Relaxed crystal structures

Zr6Nb2O17 (C2), relaxed in r2SCAN:
{"group": "C2", "cell": {"a": 41.522, "b": 5.25, "c": 4.98, "beta": 95.91}, "sites": [["Zr", "2a", 0, 0.0031, 0], ["Zr", "2b", 0, 0.5, 0.5], ["Zr", "4c", 0.0648, 0.1277, 0.5385], ["Zr", "4c", 0.1271, 0.1965, 0.1274], ["Zr", "4c", 0.1275, 0.6921, 0.6042], ["Zr", "4c", 0.1903, 0.619, 0.19], ["Zr", "4c", 0.2484, 0.6994, 0.7353], ["Nb", "4c", 0.0653, 0.6298, 0.0794], ["Nb", "4c", 0.1877, 0.123, 0.652], ["O", "4c", 0.0233, 0.1755, 0.714], ["O", "4c", 0.0261, 0.6708, 0.8329], ["O", "4c", 0.0355, 0.3503, 0.2539], ["O", "4c", 0.0353, 0.8379, 0.3024], ["O", "4c", 0.083, 0.3192, 0.8979], ["O", "4c", 0.0843, 0.8054, 0.782], ["O", "4c", 0.0955, 0.4299, 0.3828], ["O", "4c", 0.0953, 0.9146, 0.2876], ["O", "4c", 0.1412, 0.0484, 0.7807], ["O", "4c", 0.1426, 0.5429, 0.9688], ["O", "4c", 0.1583, 0.3898, 0.4426], ["O", "4c", 0.1586, 0.8987, 0.3482], ["O", "4c", 0.1957, 0.257, 0.0025], ["O", "4c", 0.1969, 0.787, 0.8265], ["O", "4c", 0.2178, 0.3982, 0.5193], ["O", "4c", 0.2192, 0.9241, 0.4155], ["O", "4c", 0.244, 0.5597, 0.1065]]}

Fe13Ti7O30 (P1), relaxed in r2SCAN:
{"group": "P1", "cell": {"a": 5.052, "b": 5.434, "c": 21.027, "alpha": 93.34, "beta": 89.77, "gamma": 117.46}, "sites": [["Fe", "1a", 0, 0, 0], ["Fe", "1a", -0.0186, 0.9753, 0.1423], ["Fe", "1a", 0.089, 0.1715, 0.4431], ["Fe", "1a", 0.0745, 0.1902, 0.2991], ["Fe", "1a", 0.195, 0.3841, 0.7437], ["Fe", "1a", 0.2781, 0.5862, 0.0436], ["Fe", "1a", 0.3893, 0.7769, 0.342], ["Fe", "1a", 0.504, -0.037, 0.6466], ["Fe", "1a", 0.5563, 0.1678, 0.9469], ["Fe", "1a", 0.6924, 0.3616, 0.2466], ["Fe", "1a", 0.7935, 0.5774, 0.5452], ["Fe", "1a", 0.8823, 0.7819, 0.8434], ["Fe", "1a", 0.8903, 0.7974, 0.7005], ["Ti", "1a", 0.1972, 0.3858, 0.6026], ["Ti", "1a", 0.2868, 0.5943, 0.9022], ["Ti", "1a", 0.3874, 0.7892, 0.203], ["Ti", "1a", 0.4869, -0.0058, 0.501], ["Ti", "1a", 0.5955, 0.1996, 0.802], ["Ti", "1a", 0.6894, 0.396, 0.1028], ["Ti", "1a", 0.789, 0.5968, 0.4021], ["O", "1a", -0.0324, 0.6131, 0.1842], ["O", "1a", 0.0152, 0.7499, 0.0615], ["O", "1a", 0.0236, 0.3521, 0.9599], ["O", "1a", 0.0519, 0.4814, 0.8265], ["O", "1a", 0.119, 0.8689, 0.9215], ["O", "1a", 0.1638, 0.6207, 0.6819], ["O", "1a", 0.1905, 0.0351, 0.7843], ["O", "1a", 0.2199, 0.1447, 0.6595], ["O", "1a", 0.2374, 0.744, 0.5585], ["O", "1a", 0.2494, 0.8722, 0.426], ["O", "1a", 0.328, 0.2727, 0.5278], ["O", "1a", 0.3502, 0.0185, 0.2803], ["O", "1a", 0.3829, 0.4223, 0.3849], ["O", "1a", 0.4068, 0.5404, 0.2581], ["O", "1a", 0.4242, 0.147, 0.1585], ["O", "1a", 0.4463, 0.2996, 0.0286], ["O", "1a", 0.5146, 0.6801, 0.1245], ["O", "1a", 0.5502, 0.8251, 0.9827], ["O", "1a", 0.5342, 0.4202, 0.8852], ["O", "1a", 0.6286, 0.5494, 0.7629], ["O", "1a", 0.61, 0.9517, 0.8602], ["O", "1a", 0.6421, 0.664, 0.6223], ["O", "1a", 0.7453, 0.8304, 0.4825], ["O", "1a", 0.7394, 0.0941, 0.7289], ["O", "1a", 0.8068, 0.3512, 0.4612], ["O", "1a", 0.78, 0.2118, 0.5841], ["O", "1a", 0.8141, 0.9375, 0.3595], ["O", "1a", 0.8275, 0.0605, 0.2206], ["O", "1a", 0.9331, 0.2342, 0.0832], ["O", "1a", 0.9339, 0.4904, 0.3288]]}

Ag5V12O32 (Cm), relaxed in r2SCAN:
{"group": "Cm", "cell": {"a": 14.94, "b": 7.161, "c": 12.095, "beta": 107.41}, "sites": [["Ag", "2a", 0, 0, 0], ["Ag", "2a", 0.1433, 0, 0.3439], ["Ag", "2a", 0.5025, 0, 0.0019], ["Ag", "4b", 0.3207, 0.2518, 0.643], ["V", "2a", 0.2496, 0, 0.8608], ["V", "2a", 0.28, 0, 0.1277], ["V", "2a", 0.3628, 0, 0.4056], ["V", "2a", 0.7501, 0, 0.8628], ["V", "2a", 0.7788, 0, 0.1317], ["V", "2a", 0.8581, 0, 0.4034], ["V", "4b", 0.0415, 0.2494, 0.5149], ["V", "4b", 0.0721, 0.2502, 0.7826], ["V", "4b", 0.4605, 0.2493, 0.2382], ["O", "2a", 0.0036, 0, 0.4948], ["O", "2a", 0.1109, 0, 0.783], ["O", "2a", 0.1718, 0, 0.0534], ["O", "2a", 0.2654, 0, 0.2794], ["O", "2a", 0.3087, 0, 0.7673], ["O", "2a", 0.3159, 0, 0.5115], ["O", "2a", 0.3313, 0, 0.9953], ["O", "2a", 0.4303, 0, 0.2495], ["O", "2a", 0.5033, 0, 0.4931], ["O", "2a", 0.6111, 0, 0.7839], ["O", "2a", 0.6719, 0, 0.0521], ["O", "2a", 0.7629, 0, 0.2796], ["O", "2a", 0.8094, 0, 0.7693], ["O", "2a", 0.8141, 0, 0.5112], ["O", "2a", 0.8314, 0, 0.9964], ["O", "2a", 0.93, 0, 0.2485], ["O", "4b", 0.0061, 0.25, 0.1319], ["O", "4b", 0.0128, 0.2498, 0.8758], ["O", "4b", 0.0584, 0.248, 0.3639], ["O", "4b", 0.1496, 0.248, 0.5906], ["O", "4b", 0.2106, 0.2496, 0.8605], ["O", "4b", 0.3185, 0.25, 0.1497], ["O", "4b", 0.3921, 0.2503, 0.3955], ["O", "4b", 0.4904, 0.249, 0.6481]]}

Ca3Mo2O7 (Cmc21), relaxed in r2SCAN:
{"group": "Cmc2_1", "cell": {"a": 19.218, "b": 5.524, "c": 5.688}, "sites": [["Ca", "4a", 0, 0.2269, 0], ["Ca", "8b", 0.1877, 0.2388, 0.1069], ["Mo", "8b", 0.0997, 0.2549, 0.555], ["O", "4a", 0, 0.3237, 0.5707], ["O", "8b", 0.0815, 0.0474, 0.2579], ["O", "8b", 0.1168, 0.4529, 0.8472], ["O", "8b", 0.1997, 0.1682, 0.5224]]}

V25O32 (C2), relaxed in r2SCAN:
{"group": "C2", "cell": {"a": 14.454, "b": 11.826, "c": 8.368, "beta": 125.29}, "sites": [["V", "2a", 0, 0, 0], ["V", "2a", 0, 0.2306, 0], ["V", "2a", 0, 0.4938, 0], ["V", "2a", 0, 0.7416, 0], ["V", "2b", 0, 0.2405, 0.5], ["V", "2b", 0, 0.7217, 0.5], ["V", "2b", 0, 0.9897, 0.5], ["V", "4c", 0.1166, 0.6076, 0.3577], ["V", "4c", 0.1235, 0.3688, 0.8603], ["V", "4c", 0.1234, 0.8681, 0.8727], ["V", "4c", 0.1267, 0.1217, 0.3781], ["V", "4c", 0.1342, 0.3661, 0.383], ["V", "4c", 0.1329, 0.865, 0.381], ["V", "4c", 0.2377, 0.4847, 0.7464], ["V", "4c", 0.2501, 0.7393, 0.7465], ["V", "4c", 0.2486, 0.1209, 0.8774], ["O", "4c", 0.0084, 0.7465, 0.2592], ["O", "4c", 0.0068, 0.2497, 0.2572], ["O", "4c", 0.0077, 0.4807, 0.2426], ["O", "4c", 0.013, 0.9878, 0.2631], ["O", "4c", 0.1167, 0.8527, 0.6149], ["O", "4c", 0.1187, 0.1157, 0.6139], ["O", "4c", 0.1204, 0.6148, 0.1204], ["O", "4c", 0.1235, 0.359, 0.6207], ["O", "4c", 0.117, 0.3573, 0.1098], ["O", "4c", 0.1194, 0.8767, 0.118], ["O", "4c", 0.127, 0.6161, 0.6086], ["O", "4c", 0.1319, 0.1123, 0.1358], ["O", "4c", 0.2502, 0.2492, 0.0122], ["O", "4c", 0.2508, 0.4935, 0.5132], ["O", "4c", 0.2556, 0.2353, 0.5067], ["O", "4c", 0.253, 0.9859, 0.0054]]}
